Relaxed structures: Mo0.75W0.25S2 on In2Se3-tet

In the stack, the two sheets are strained by up to about 3% to share a cell.

The stack (In18Mo12S32Se27W4), relaxed in r2SCAN+rVV10:
93
Lattice="12.4027 0 0 -6.2013 10.741 0 0 0 27.2967" pbc="T T F"
Se 4.133 0 7.057
Se 8.267 -0.001 7.056
Se 12.401 0 7.054
Se 2.066 3.58 7.057
Se 6.2 3.58 7.054
Se 10.334 3.58 7.056
Se -0.001 7.16 7.057
Se 4.132 7.16 7.056
Se 8.267 7.16 7.055
In 2.064 1.192 8.327
In 6.2 1.194 8.329
In 10.335 1.193 8.327
In -0.002 4.772 8.328
In 4.134 4.773 8.329
In 8.266 4.773 8.329
In -2.07 8.354 8.328
In 2.067 8.354 8.328
In 6.2 8.355 8.327
Se -0.002 2.386 9.985
Se 4.132 2.386 9.987
Se 8.268 2.387 9.985
Se -2.072 5.965 9.987
Se 2.068 5.965 9.987
Se 6.201 5.967 9.985
Se -4.137 9.547 9.985
Se 4.134 9.548 9.984
Se -0.002 9.55 9.988
In -0.002 2.382 12.505
In 4.135 2.388 12.507
In 8.266 2.392 12.504
In -2.076 5.962 12.506
In 2.07 5.961 12.507
In 6.204 5.963 12.504
In -4.14 9.549 12.505
In -0.005 9.554 12.507
In 4.14 9.551 12.504
Se 0.001 0.001 13.702
Se 4.126 0.004 13.693
Se 8.271 0.007 13.683
Se 2.066 3.572 13.693
Se 6.202 3.581 13.699
Se 10.332 3.576 13.696
Se -0.007 7.158 13.671
Se 4.141 7.16 13.683
Se 8.263 7.161 13.696
S 0.312 1.965 17.141
S 3.414 1.962 17.143
S 9.614 1.955 17.148
S 8.065 4.647 17.144
S 6.509 7.333 17.148
S -4.336 10.014 17.141
S 6.515 1.951 17.151
S -1.23 4.654 17.157
S 1.859 4.659 17.163
S 4.955 4.651 17.15
S -2.777 7.332 17.156
S 0.318 7.335 17.184
S 3.4 7.335 17.175
S -1.228 10.006 17.161
S 1.859 10.003 17.176
S 4.953 10.011 17.151
Mo 0.307 0.168 18.723
Mo 3.417 0.167 18.728
Mo 6.509 0.167 18.747
Mo 9.616 0.168 18.741
W -1.239 2.857 18.728
Mo 1.862 2.861 18.729
W 4.963 2.856 18.728
Mo 8.063 2.86 18.729
Mo -2.793 5.538 18.735
Mo 3.407 5.539 18.747
Mo 6.516 5.539 18.729
W -4.338 8.225 18.728
Mo 4.961 8.23 18.741
Mo 0.315 5.54 18.753
Mo -1.238 8.229 18.753
W 1.862 8.226 18.766
S 0.31 1.959 20.308
S 3.412 1.962 20.309
S 6.511 1.967 20.315
S 9.614 1.966 20.313
S -1.246 4.64 20.321
S 1.862 4.638 20.327
S 4.967 4.642 20.316
S 8.06 4.645 20.312
S -2.799 7.329 20.321
S 0.308 7.329 20.342
S 3.419 7.329 20.336
S 6.517 7.33 20.313
S -4.342 10.018 20.307
S -1.246 10.022 20.326
S 1.863 10.025 20.335
S 4.967 10.02 20.317
